Relaxed point defects in ScBe3N3 (P63/mmc)

Each is one defect in a periodic cell, named by the atoms that it adds and removes. Nearby atoms may have rearranged, and its site needn't be the most stable one. Unless it was free, the lattice is the bulk crystal's, which may come from another functional.

N in place of one Be atom (Be53N55Sc18, charge +1), loosely relaxed in r2SCAN:
126
Lattice="8.9066 0 0 4.4533 7.7133 0 0 0 14.8953" pbc="T T T"
Sc 7.448 2.658 0.004
Sc 8.952 0.082 0.175
Sc 1.492 2.575 0.17
N 4.511 0.878 1.342
N 7.428 5.997 1.322
N 10.432 6.031 1.333
N 1.778 0.784 1.426
N 3.009 3.47 1.376
N 5.935 3.461 1.362
N 8.926 3.625 1.42
N 4.445 6.022 1.386
N 7.221 0.889 1.505
N 8.411 1.123 2.031
Be 7.358 4.385 2.011
Be 10.462 4.392 2.03
Be 3.113 1.658 2.052
Be 5.807 1.695 2.131
Be 4.465 4.299 2.057
Be 6.073 6.798 2.051
Be 8.939 6.886 2.09
Be 11.798 6.609 2.152
Be 8.899 3.667 3.226
Be 1.554 0.825 3.283
N 8.703 1.347 3.254
Be 2.969 3.418 3.601
N 2.943 1.719 3.707
Be 5.928 3.432 3.67
N 4.45 4.282 3.715
N 7.418 4.268 3.681
N 10.372 4.255 3.689
Be 4.476 5.989 3.686
N 5.942 6.846 3.697
N 8.889 6.846 3.743
N 5.867 1.718 3.77
Be 7.415 5.996 3.822
N 11.834 6.782 3.759
Be 4.407 0.852 3.876
Be 10.348 5.969 3.907
Be 7.238 0.767 4.049
Be 7.454 4.202 5.334
Be 10.357 4.165 5.347
Be 5.899 6.927 5.337
Be 2.86 1.741 5.351
Be 5.86 1.795 5.397
Be 4.422 4.268 5.359
Be 11.907 6.752 5.395
Be 8.876 6.851 5.39
Be 8.911 1.713 5.557
N 7.444 0.869 5.957
N 10.373 5.978 6.048
N 1.421 0.88 6.086
N 4.43 0.855 6.067
N 2.932 3.41 6.098
N 5.924 3.416 6.095
N 8.891 3.361 6.077
N 4.435 5.991 6.092
N 7.417 5.995 6.053
Sc 5.927 5.14 7.409
Sc 8.896 5.136 7.431
Sc 7.41 7.71 7.435
Sc 10.378 7.707 7.428
Sc 4.428 2.57 7.452
Sc 7.398 2.577 7.502
Sc 10.38 2.572 7.517
Sc 11.858 5.127 7.45
Sc 4.443 7.687 7.499
N 2.969 1.708 8.814
N 5.932 1.705 8.795
N 8.895 1.711 8.842
N 4.451 4.29 8.794
N 7.418 4.293 8.792
N 10.382 4.297 8.818
N 5.938 6.856 8.794
N 8.906 6.86 8.769
N 11.86 6.863 8.794
Be 1.504 0.843 9.542
Be 4.453 0.857 9.522
Be 7.405 0.85 9.535
Be 2.997 3.444 9.548
Be 5.911 3.464 9.536
Be 8.897 3.462 9.538
Be 4.464 5.971 9.538
Be 7.421 6.003 9.52
Be 10.384 6.013 9.521
Be 8.912 1.724 11.1
N 1.489 0.873 11.191
N 4.467 0.875 11.173
N 7.436 0.874 11.188
Be 2.97 1.725 11.202
Be 5.952 1.727 11.19
N 2.975 3.441 11.187
N 5.949 3.443 11.181
N 8.918 3.438 11.187
Be 7.432 4.291 11.214
Be 10.399 4.295 11.175
N 4.464 6.02 11.182
N 7.433 6.015 11.174
N 10.405 6.015 11.171
Be 5.941 6.873 11.211
Be 8.917 6.87 11.228
Be 11.886 6.871 11.201
Be 4.452 4.302 11.301
Be 4.464 0.89 12.815
Be 2.928 3.408 12.841
Be 5.962 3.44 12.826
Be 8.968 3.426 12.847
Be 7.438 6.016 12.816
Be 10.408 6.015 12.813
Be 4.472 6.09 12.837
Be 1.481 0.891 12.863
Be 7.482 0.874 12.853
N 2.978 1.746 13.546
N 4.476 4.308 13.508
N 7.444 4.309 13.536
N 5.943 6.896 13.546
N 8.959 6.887 13.495
N 11.924 6.899 13.543
N 8.933 1.745 13.643
N 5.984 1.755 13.552
N 10.411 4.288 13.555
Sc 5.947 0.021 14.843
Sc 2.997 5.174 14.825
Sc 2.999 0.014 14.859
Sc 4.471 2.589 14.876
Sc 5.936 5.186 14.863
Sc 8.93 5.19 14.88

N in place of one Be atom (Be53N55Sc18, charge +3), loosely relaxed in r2SCAN:
126
Lattice="8.9066 0 0 4.4533 7.7133 0 0 0 14.8953" pbc="T T T"
Sc 5.933 0 0.013
Sc 5.942 5.142 0.005
Sc 8.907 5.153 0.02
Sc 7.431 7.712 0.017
Sc 0.007 0 0.067
Sc 1.49 2.575 0.061
Sc 7.421 2.578 0.069
N 4.452 0.856 1.341
N 2.974 3.431 1.341
N 4.447 5.989 1.348
N 10.391 5.998 1.34
N 7.409 0.847 1.369
N 1.49 0.851 1.369
N 5.925 3.428 1.352
N 8.905 3.435 1.371
N 7.42 5.997 1.35
Be 2.979 1.71 2.083
Be 5.926 1.708 2.084
Be 8.909 1.715 2.097
Be 4.451 4.286 2.075
Be 7.424 4.298 2.087
Be 10.394 4.298 2.082
Be 5.949 6.852 2.086
Be 8.908 6.858 2.08
Be 11.865 6.85 2.083
Be 1.49 0.857 3.724
Be 4.456 0.859 3.724
Be 7.42 0.857 3.72
N 2.971 1.713 3.721
N 5.931 1.713 3.724
N 8.904 1.712 3.723
Be 2.975 3.433 3.73
Be 5.935 3.432 3.716
Be 8.908 3.434 3.721
N 4.451 4.284 3.723
N 7.417 4.287 3.725
N 10.392 4.288 3.721
Be 4.455 5.997 3.72
Be 7.424 6.002 3.716
Be 10.393 6.002 3.725
N 5.937 6.85 3.724
N 8.904 6.855 3.723
N 11.872 6.85 3.723
Be 8.905 1.714 5.349
Be 2.979 1.707 5.36
Be 5.93 1.709 5.362
Be 4.457 4.287 5.371
Be 7.419 4.299 5.364
Be 10.389 4.299 5.359
Be 5.948 6.848 5.363
Be 8.905 6.856 5.365
Be 11.866 6.852 5.361
N 1.49 0.848 6.077
N 4.448 0.855 6.1
N 7.411 0.851 6.077
N 2.974 3.43 6.094
N 5.927 3.432 6.104
N 8.902 3.437 6.078
N 4.452 5.987 6.102
N 7.416 5.996 6.109
N 10.387 5.996 6.099
Sc 0 0 7.383
Sc 2.98 0.001 7.429
Sc 5.932 0 7.429
Sc 1.492 2.575 7.376
Sc 4.455 2.575 7.444
Sc 7.421 2.575 7.385
Sc 2.971 5.143 7.442
Sc 8.911 5.154 7.429
Sc 5.937 5.145 7.456
N 8.911 1.718 8.702
N 2.945 1.707 8.846
N 4.452 4.287 8.803
N 8.912 6.861 8.818
N 11.878 6.886 8.825
N 5.965 1.705 8.861
N 7.448 4.272 8.865
N 10.373 4.27 8.864
N 5.935 6.889 8.893
Be 1.458 0.893 9.381
Be 7.457 0.865 9.385
Be 8.912 3.393 9.381
Be 4.449 0.841 9.512
Be 2.968 3.417 9.499
Be 5.936 3.423 9.497
Be 4.409 6.006 9.502
Be 7.468 6.012 9.504
Be 10.391 6.026 9.515
Be 5.888 6.744 11.025
Be 7.304 4.298 11.129
Be 10.505 4.291 11.139
N 4.456 0.865 11.173
N 1.191 1.039 11.17
N 7.728 1.04 11.172
N 8.911 1.723 11.17
Be 3.029 1.812 11.223
Be 5.873 1.815 11.159
N 8.912 3.094 11.17
N 2.999 3.448 11.172
N 5.914 3.449 11.168
Be 4.453 4.286 11.175
N 4.457 5.971 11.171
N 7.425 6.002 11.164
N 10.397 6 11.176
Be 8.909 6.859 11.174
Be 11.928 6.744 11.323
Be 4.462 0.835 12.832
Be 2.961 3.438 12.842
Be 5.954 3.431 12.841
Be 4.501 6.006 12.842
Be 7.428 6.016 12.827
Be 10.352 5.998 12.834
Be 1.451 0.862 12.957
Be 7.457 0.893 12.961
Be 8.903 3.399 12.961
N 11.884 6.89 13.445
N 2.945 1.706 13.47
N 5.968 1.707 13.486
N 4.461 4.29 13.537
N 7.446 4.272 13.498
N 10.369 4.272 13.493
N 5.94 6.884 13.518
N 8.908 6.859 13.523
N 8.908 1.717 13.64
Sc 4.459 2.578 14.893
Sc 2.976 5.144 14.89

N in place of one Be atom (Be53N55Sc18, charge -1), relaxed in r2SCAN:
126
Lattice="8.9066 0 0 4.4533 7.7133 0 0 0 14.8953" pbc="T T T"
Sc 8.932 0.054 0.207
Sc 7.478 2.568 0.213
Sc 10.355 2.55 0.249
N 4.486 0.859 1.339
N 7.43 6.006 1.31
N 10.407 6.03 1.338
N 1.773 0.758 1.425
N 5.938 3.44 1.404
N 3.01 3.454 1.378
N 8.962 3.732 1.424
N 4.462 5.996 1.401
N 7.209 0.734 1.465
N 8.371 1.403 1.814
Be 4.461 4.292 2.049
Be 3.103 1.629 2.056
Be 5.796 1.633 2.102
Be 7.458 4.442 2.053
Be 10.383 4.448 2.056
Be 6.088 6.814 2.052
Be 11.733 6.777 2.102
Be 8.921 6.868 2.072
Be 1.456 0.874 3.256
N 8.771 1.636 3.257
Be 8.904 3.398 3.256
Be 2.961 3.426 3.558
Be 5.943 3.436 3.555
Be 4.46 6.004 3.557
N 2.943 1.718 3.699
N 5.892 1.709 3.738
N 4.447 4.283 3.698
N 7.416 4.281 3.688
N 10.38 4.263 3.699
N 8.89 6.848 3.736
N 11.846 6.821 3.738
N 5.93 6.855 3.688
Be 7.409 5.994 3.831
Be 7.351 0.818 3.889
Be 4.415 0.854 3.861
Be 10.367 5.971 3.861
Be 2.861 1.744 5.332
Be 7.451 4.199 5.318
Be 10.361 4.18 5.332
Be 4.439 4.279 5.332
Be 5.876 6.928 5.318
Be 5.907 1.781 5.367
Be 11.915 6.799 5.367
Be 8.891 6.85 5.38
Be 8.907 1.715 5.508
N 7.452 0.876 5.985
N 1.426 0.881 6.08
N 4.438 0.853 6.061
N 2.938 3.412 6.104
N 5.93 3.416 6.104
N 8.896 3.368 6.08
N 4.437 6.001 6.103
N 7.422 6.001 6.056
N 10.378 5.991 6.061
Sc 2.959 -0.001 7.424
Sc 4.436 2.57 7.437
Sc 5.935 5.142 7.406
Sc 8.898 5.138 7.423
Sc 11.864 5.131 7.436
Sc 10.383 7.712 7.424
Sc 7.402 2.579 7.492
Sc 10.389 2.571 7.502
Sc 4.448 7.696 7.493
N 2.972 1.707 8.809
N 5.936 1.705 8.79
N 8.9 1.714 8.844
N 4.454 4.289 8.793
N 7.425 4.293 8.794
N 10.383 4.296 8.807
N 5.943 6.86 8.793
N 8.909 6.861 8.763
N 11.863 6.864 8.789
Be 1.509 0.841 9.546
Be 7.398 0.846 9.543
Be 4.458 0.852 9.529
Be 5.913 3.452 9.545
Be 8.903 3.461 9.546
Be 4.459 5.969 9.545
Be 7.427 6.004 9.527
Be 10.386 6.009 9.529
Be 2.994 3.446 9.552
Be 8.91 1.718 11.116
N 1.487 0.868 11.2
N 4.463 0.872 11.18
N 7.437 0.869 11.197
Be 2.969 1.719 11.237
N 2.974 3.434 11.198
N 5.95 3.437 11.194
N 8.914 3.43 11.2
Be 10.393 4.286 11.241
N 4.464 6.01 11.193
N 7.429 6.006 11.181
N 10.406 6.005 11.18
Be 5.951 1.722 11.266
Be 4.457 4.289 11.347
Be 7.429 4.285 11.253
Be 5.939 6.866 11.253
Be 8.915 6.863 11.312
Be 11.887 6.867 11.267
Be 4.47 0.879 12.826
Be 7.427 6.005 12.828
Be 10.417 6.007 12.826
Be 1.454 0.895 12.884
Be 7.482 0.895 12.878
Be 2.913 3.398 12.864
Be 6.005 3.407 12.859
Be 8.921 3.387 12.884
Be 4.467 6.072 12.858
N 8.94 6.879 13.45
N 2.963 1.739 13.548
N 5.967 1.743 13.523
N 4.468 4.297 13.517
N 7.434 4.284 13.54
N 10.406 4.272 13.547
N 5.94 6.871 13.54
N 11.913 6.872 13.522
N 8.915 1.722 13.645
Sc 5.955 0.012 14.848
Sc 2.992 0.004 14.853
Sc 4.47 2.579 14.875
Sc 5.948 5.147 14.878
Sc 2.981 5.156 14.873
Sc 8.92 5.166 14.855

N in place of one Be atom (Be53N55Sc18, charge -3), loosely relaxed in r2SCAN:
126
Lattice="8.9066 0 0 4.4533 7.7133 0 0 0 14.8953" pbc="T T T"
Sc 5.912 5.126 0.017
Sc 8.859 0.029 0.14
Sc 7.421 2.518 0.144
Sc 10.287 2.512 0.291
N 7.074 0.657 1.161
N 4.427 0.843 1.322
N 7.405 5.991 1.335
N 10.364 5.987 1.319
N 1.71 0.767 1.429
N 2.979 3.436 1.374
N 5.896 3.406 1.376
N 8.94 3.674 1.428
N 4.413 5.977 1.374
N 8.14 1.273 1.704
Be 5.753 1.644 2.045
Be 4.437 4.278 2.048
Be 11.721 6.736 2.045
Be 3.055 1.614 2.071
Be 7.518 4.388 2.083
Be 10.347 4.413 2.072
Be 6.071 6.891 2.082
Be 8.92 6.866 2.06
Be 7.74 1.044 3.414
Be 1.459 0.957 3.48
Be 8.978 3.36 3.479
Be 2.987 3.441 3.618
Be 5.976 3.437 3.565
Be 4.478 6.032 3.567
N 3.029 1.73 3.722
N 5.993 1.727 3.67
N 4.474 4.299 3.698
N 7.444 4.3 3.719
N 10.433 4.331 3.723
N 5.96 6.87 3.719
N 8.925 6.868 3.731
N 11.912 6.899 3.671
Be 4.499 0.876 3.833
Be 7.435 6.009 3.794
Be 10.428 6.033 3.836
N 9.062 1.806 3.928
Be 6.06 1.728 5.318
Be 4.486 4.306 5.333
Be 11.946 6.959 5.318
Be 2.938 1.729 5.358
Be 7.467 4.249 5.357
Be 10.385 4.253 5.359
Be 5.927 6.916 5.357
Be 8.913 6.862 5.385
Be 8.979 1.758 5.467
N 4.467 0.855 6.063
N 7.441 0.869 6.148
N 2.971 3.431 6.106
N 5.965 3.431 6.098
N 4.469 6.023 6.098
N 7.44 6.011 6.084
N 10.395 6.014 6.063
N 1.511 0.864 6.189
N 8.925 3.45 6.191
Sc 5.951 0.011 7.431
Sc 4.473 2.577 7.414
Sc 2.981 5.161 7.413
Sc 5.956 5.155 7.436
Sc 0.015 0.013 7.473
Sc 2.986 0.013 7.459
Sc 1.505 2.584 7.499
Sc 7.437 2.582 7.474
Sc 8.923 5.156 7.459
N 2.993 1.724 8.839
N 5.94 1.718 8.799
N 4.46 4.293 8.785
N 7.43 4.302 8.821
N 10.408 4.306 8.837
N 5.953 6.86 8.822
N 8.924 6.87 8.803
N 11.877 6.861 8.799
N 8.915 1.722 8.857
Be 1.483 0.837 9.54
Be 7.386 0.839 9.547
Be 4.479 0.853 9.534
Be 5.915 3.424 9.541
Be 8.887 3.441 9.54
Be 3.004 3.452 9.531
Be 4.436 5.985 9.542
Be 7.425 6.004 9.543
Be 10.398 6.027 9.534
Be 2.951 1.71 11.138
Be 8.892 1.707 11.127
Be 10.376 4.275 11.141
N 1.471 0.856 11.189
N 4.434 0.861 11.174
N 7.418 0.858 11.192
N 2.956 3.424 11.185
N 5.926 3.432 11.188
N 8.896 3.422 11.189
Be 7.405 4.277 11.233
N 4.448 5.993 11.188
N 7.4 5.99 11.184
N 10.382 5.986 11.174
Be 5.92 6.849 11.234
Be 5.922 1.712 11.344
Be 4.438 4.278 11.324
Be 8.885 6.846 11.348
Be 11.864 6.847 11.345
Be 4.383 0.886 12.803
Be 7.457 0.881 12.849
Be 10.378 5.928 12.803
Be 7.387 5.981 12.833
Be 1.44 0.892 12.87
Be 2.863 3.369 12.851
Be 5.959 3.414 12.851
Be 8.91 3.376 12.87
Be 4.45 6.027 12.851
N 5.897 1.723 13.442
N 8.856 6.83 13.397
N 11.86 6.821 13.442
N 2.917 1.715 13.548
N 10.363 4.244 13.548
N 4.435 4.277 13.512
N 7.39 4.265 13.533
N 5.902 6.842 13.534
N 8.884 1.703 13.588
Sc 10.313 7.672 14.736
Sc 4.415 2.56 14.868
Sc 8.874 5.123 14.868
Sc 11.845 5.118 14.867
Sc 7.39 7.698 14.866

N in place of one Be atom (Be53N55Sc18, charge +2, atomic moments summing to 0.8 μB), loosely relaxed in r2SCAN:
126
Lattice="8.9066 0 0 4.4533 7.7133 0 0 0 14.8953" pbc="T T T"
Sc 0.005 0.001 0.047
Sc 5.937 0 0.006
Sc 1.487 2.576 0.041
Sc 4.456 2.576 -0.001
Sc 7.423 2.578 0.05
Sc 5.943 5.144 0.007
Sc 8.907 5.147 0.013
Sc 7.428 7.713 0.01
N 4.453 0.856 1.345
N 2.972 3.431 1.346
N 10.391 5.999 1.345
N 7.412 0.85 1.366
N 1.488 0.853 1.365
N 5.929 3.428 1.356
N 8.905 3.432 1.369
N 4.448 5.992 1.352
N 7.421 5.998 1.354
Be 2.976 1.711 2.079
Be 5.929 1.709 2.08
Be 8.909 1.715 2.089
Be 4.45 4.286 2.075
Be 7.425 4.294 2.083
Be 10.393 4.294 2.079
Be 5.946 6.855 2.082
Be 8.909 6.858 2.077
Be 11.867 6.853 2.08
Be 1.488 0.857 3.725
Be 4.455 0.859 3.725
Be 7.421 0.857 3.72
N 2.97 1.713 3.721
N 5.932 1.713 3.723
N 8.904 1.712 3.723
Be 2.973 3.431 3.731
Be 5.937 3.431 3.716
Be 8.908 3.433 3.722
N 4.451 4.284 3.723
N 7.418 4.286 3.725
N 10.391 4.286 3.722
Be 4.455 5.999 3.72
Be 7.424 6.001 3.715
Be 10.393 6.002 3.726
N 5.937 6.852 3.724
N 8.905 6.855 3.723
N 11.872 6.852 3.724
Be 2.976 1.708 5.363
Be 5.933 1.71 5.365
Be 8.904 1.714 5.357
Be 4.457 4.288 5.371
Be 7.42 4.294 5.368
Be 10.389 4.295 5.364
Be 5.945 6.851 5.367
Be 8.906 6.857 5.369
Be 11.869 6.855 5.365
N 1.488 0.85 6.079
N 4.449 0.855 6.095
N 7.413 0.852 6.082
N 2.971 3.428 6.089
N 5.929 3.431 6.1
N 8.903 3.434 6.08
N 4.452 5.991 6.099
N 7.418 5.997 6.104
N 10.387 5.997 6.096
Sc 0.003 0.005 7.402
Sc 2.976 0.004 7.436
Sc 5.932 0.003 7.436
Sc 1.489 2.574 7.396
Sc 4.454 2.571 7.441
Sc 7.423 2.576 7.405
Sc 2.968 5.141 7.44
Sc 8.909 5.148 7.436
Sc 5.941 5.145 7.453
N 8.911 1.718 8.712
N 2.955 1.71 8.832
N 5.957 1.708 8.845
N 4.452 4.287 8.809
N 7.442 4.278 8.847
N 10.38 4.277 8.848
N 8.911 6.86 8.813
N 11.877 6.877 8.813
N 5.938 6.881 8.873
Be 1.462 0.892 9.425
Be 7.452 0.862 9.431
Be 8.912 3.397 9.424
Be 4.449 0.852 9.514
Be 2.973 3.42 9.501
Be 5.934 3.427 9.5
Be 4.415 6.001 9.503
Be 7.454 6.005 9.507
Be 10.399 6.019 9.516
Be 5.883 6.782 11.04
Be 7.333 4.276 11.14
Be 10.477 4.272 11.138
N 4.457 0.864 11.172
N 1.252 0.999 11.17
N 7.662 1 11.172
N 8.909 1.721 11.171
Be 2.999 1.797 11.222
Be 5.907 1.798 11.157
N 8.91 3.165 11.17
N 2.991 3.443 11.172
N 5.921 3.444 11.169
Be 4.452 4.286 11.174
N 4.457 5.979 11.17
N 7.426 6.003 11.165
N 10.397 6.002 11.175
Be 8.909 6.859 11.174
Be 11.931 6.783 11.305
Be 4.462 0.847 12.83
Be 2.966 3.44 12.839
Be 5.948 3.432 12.839
Be 4.495 6.001 12.839
Be 7.42 6.01 12.826
Be 10.366 5.994 12.831
Be 1.454 0.86 12.912
Be 7.452 0.891 12.917
Be 8.906 3.404 12.915
N 2.955 1.708 13.488
N 5.959 1.709 13.503
N 4.46 4.29 13.53
N 7.44 4.279 13.508
N 10.377 4.28 13.507
N 5.942 6.876 13.527
N 8.909 6.859 13.527
N 11.882 6.881 13.465
N 8.907 1.717 13.631
Sc 2.973 5.145 14.892

N in place of one Be atom (Be53N55Sc18, charge -2, atomic moments summing to 0.8 μB), loosely relaxed in r2SCAN:
126
Lattice="8.9066 0 0 4.4533 7.7133 0 0 0 14.8953" pbc="T T T"
Sc 5.927 5.138 0.013
Sc 7.42 2.576 0.097
Sc 4.452 7.71 0.092
Sc 10.287 2.512 0.305
N 7.179 0.716 1.322
N 4.473 0.851 1.338
N 7.416 5.998 1.324
N 10.394 6.023 1.336
N 1.754 0.755 1.431
N 2.989 3.442 1.37
N 5.917 3.42 1.38
N 8.952 3.718 1.431
N 4.435 5.988 1.378
N 8.311 1.37 1.529
Be 3.082 1.614 2.072
Be 5.788 1.668 2.068
Be 4.449 4.286 2.052
Be 7.496 4.407 2.07
Be 10.36 4.438 2.073
Be 11.761 6.752 2.068
Be 6.075 6.863 2.069
Be 8.928 6.871 2.072
Be 1.425 0.924 3.395
Be 8.932 3.347 3.396
Be 2.972 3.433 3.602
Be 5.964 3.442 3.592
Be 4.477 6.019 3.596
N 2.991 1.724 3.716
N 5.953 1.713 3.716
N 4.46 4.291 3.703
N 7.428 4.294 3.708
N 10.409 4.302 3.716
N 5.947 6.859 3.708
N 8.909 6.859 3.737
N 11.881 6.871 3.716
Be 4.459 0.864 3.842
Be 7.494 0.901 3.763
N 8.93 1.729 3.786
Be 7.422 6.002 3.805
Be 10.398 6.005 3.843
Be 2.908 1.727 5.349
Be 7.468 4.235 5.342
Be 10.37 4.229 5.349
Be 4.458 4.29 5.34
Be 5.916 6.925 5.342
Be 5.961 1.748 5.366
Be 8.941 1.736 5.402
Be 8.902 6.857 5.387
Be 11.914 6.863 5.367
N 1.484 0.863 6.144
N 4.453 0.856 6.067
N 7.424 0.859 6.107
N 2.957 3.422 6.109
N 5.943 3.422 6.102
N 8.91 3.426 6.144
N 4.45 6.009 6.102
N 7.432 6.007 6.077
N 10.389 6.002 6.067
Sc 5.939 0.005 7.442
Sc 4.454 2.575 7.438
Sc 2.972 5.145 7.438
Sc 5.944 5.148 7.427
Sc 0.005 0.005 7.468
Sc 2.974 0.007 7.452
Sc 1.487 2.574 7.48
Sc 7.426 2.577 7.468
Sc 8.911 5.147 7.452
N 2.981 1.718 8.826
N 5.937 1.715 8.804
N 8.908 1.719 8.845
N 4.458 4.291 8.794
N 7.426 4.297 8.812
N 10.397 4.299 8.824
N 5.947 6.859 8.811
N 8.915 6.864 8.8
N 11.873 6.86 8.803
Be 1.492 0.845 9.536
Be 7.399 0.846 9.538
Be 4.466 0.855 9.531
Be 2.989 3.443 9.537
Be 5.92 3.437 9.537
Be 8.898 3.445 9.536
Be 4.45 5.984 9.537
Be 7.424 6.003 9.534
Be 10.393 6.015 9.531
Be 8.902 1.713 11.133
N 1.481 0.861 11.187
N 4.449 0.866 11.177
N 7.425 0.862 11.186
Be 2.96 1.713 11.179
N 2.962 3.428 11.189
N 5.936 3.434 11.186
N 8.905 3.428 11.188
Be 7.418 4.281 11.228
Be 10.384 4.28 11.183
N 4.456 6 11.186
N 7.416 5.999 11.181
N 10.394 5.996 11.177
Be 5.931 6.858 11.229
Be 5.935 1.717 11.273
Be 4.443 4.281 11.309
Be 8.901 6.855 11.299
Be 11.875 6.855 11.276
Be 4.429 0.877 12.815
Be 7.464 0.885 12.845
Be 5.964 3.42 12.845
Be 4.458 6.029 12.845
Be 7.409 5.994 12.829
Be 10.395 5.972 12.815
Be 1.457 0.905 12.864
Be 2.881 3.379 12.857
Be 8.93 3.385 12.865
N 8.905 6.858 13.436
N 2.936 1.724 13.547
N 5.931 1.732 13.488
N 4.447 4.284 13.519
N 7.408 4.285 13.531
N 10.381 4.257 13.547
N 5.928 6.849 13.531
N 11.885 6.845 13.486
N 8.9 1.713 13.572
Sc 10.355 7.696 14.801
Sc 4.425 2.562 14.873
Sc 8.895 5.144 14.869
Sc 11.855 5.126 14.871
Sc 7.418 7.707 14.867

N in place of one Sc atom (Be54N55Sc17, charge -2), loosely relaxed in r2SCAN:
126
Lattice="8.9066 0 0 4.4533 7.7133 0 0 0 14.8953" pbc="T T T"
Sc 8.896 5.118 0.012
Sc 5.917 5.186 0.008
Sc 10.46 7.708 0.026
Sc 7.486 2.379 0.06
Sc 3.007 5.128 0.122
N 5.946 3.403 1.346
N 8.902 3.391 1.349
N 4.444 0.851 1.351
N 2.957 3.399 1.353
N 7.414 5.989 1.358
N 10.387 5.982 1.37
N 1.521 0.877 1.463
N 4.456 5.924 1.503
N 7.343 0.895 1.653
Be 5.836 6.913 2.024
Be 8.915 1.604 2.068
Be 2.971 1.69 2.072
Be 5.907 1.726 2.119
Be 7.385 4.225 2.056
Be 10.388 4.231 2.065
Be 4.488 4.258 2.098
Be 8.898 6.892 2.051
Be 11.95 6.9 2.073
Be 7.39 0.872 3.477
Be 4.45 5.977 3.536
Be 1.498 0.859 3.559
Be 7.405 6.001 3.599
Be 10.403 5.998 3.622
N 2.973 1.711 3.742
N 8.915 1.708 3.732
Be 2.974 3.416 3.736
Be 8.906 3.401 3.681
N 4.449 4.258 3.748
N 7.416 4.272 3.714
N 10.386 4.271 3.717
N 5.932 6.848 3.705
N 8.901 6.85 3.71
N 11.868 6.834 3.729
Be 4.445 0.86 3.756
N 5.892 1.725 3.774
Be 5.929 3.416 3.804
Be 5.921 6.861 5.341
Be 2.939 1.7 5.378
Be 5.957 1.685 5.389
Be 8.905 1.677 5.355
Be 4.439 4.318 5.381
Be 7.447 4.309 5.365
Be 10.378 4.297 5.37
Be 8.902 6.824 5.363
Be 11.889 6.867 5.353
N 1.478 0.85 6.122
N 4.451 0.841 6.107
N 7.418 0.851 6.138
N 2.958 3.436 6.101
N 5.942 3.433 6.094
N 8.904 3.44 6.103
N 4.447 6 6.126
N 7.427 5.993 6.107
N 10.384 5.997 6.118
Sc 2.967 0.002 7.444
Sc 4.456 2.575 7.434
Sc 7.429 2.579 7.437
Sc 10.389 2.574 7.448
Sc 5.94 5.15 7.436
Sc 0.002 0.004 7.453
Sc 5.943 0.005 7.461
Sc 8.91 5.147 7.464
Sc 11.879 5.151 7.46
N 2.975 1.721 8.792
N 5.941 1.73 8.828
N 8.908 1.726 8.788
N 4.465 4.289 8.809
N 7.419 4.29 8.81
N 10.403 4.293 8.818
N 5.942 6.86 8.787
N 8.911 6.871 8.821
N 11.887 6.871 8.854
Be 4.42 0.876 9.521
Be 7.465 0.906 9.533
Be 2.984 3.411 9.528
Be 5.933 3.449 9.513
Be 8.916 3.415 9.521
Be 4.507 6.008 9.54
Be 7.396 6.023 9.52
Be 10.394 6.008 9.524
Be 1.473 0.846 9.553
Be 5.91 1.728 11.09
N 8.925 3.484 11.148
Be 7.432 4.301 11.12
Be 10.405 4.297 11.142
Be 8.903 6.868 11.126
Be 11.893 6.87 11.088
N 1.5 0.863 11.185
N 4.449 0.867 11.172
N 7.42 0.883 11.176
N 2.975 3.434 11.184
N 5.944 3.443 11.171
Be 4.45 4.285 11.19
N 4.462 5.998 11.185
N 7.453 5.996 11.153
N 10.409 6.022 11.178
Be 2.957 1.712 11.283
Be 8.958 1.763 11.392
Be 5.972 6.853 11.4
Be 1.421 0.801 12.849
Be 4.476 0.837 12.833
Be 7.391 1.195 12.752
Be 2.95 3.471 12.849
Be 5.971 3.453 12.847
Be 8.883 3.511 12.809
Be 4.568 5.948 12.843
Be 7.45 5.983 12.82
Be 10.241 5.952 12.814
N 8.914 1.849 13.31
N 6.018 6.798 13.381
N 2.957 1.705 13.537
N 5.935 1.722 13.514
N 7.435 4.271 13.548
N 10.415 4.33 13.542
N 8.929 6.848 13.527
N 4.469 4.285 13.552
N 12.035 6.775 13.557
N 8.055 0.009 14.29
Sc 1.444 2.486 14.888
Sc 4.47 2.553 14.891
Sc 7.341 7.692 14.881
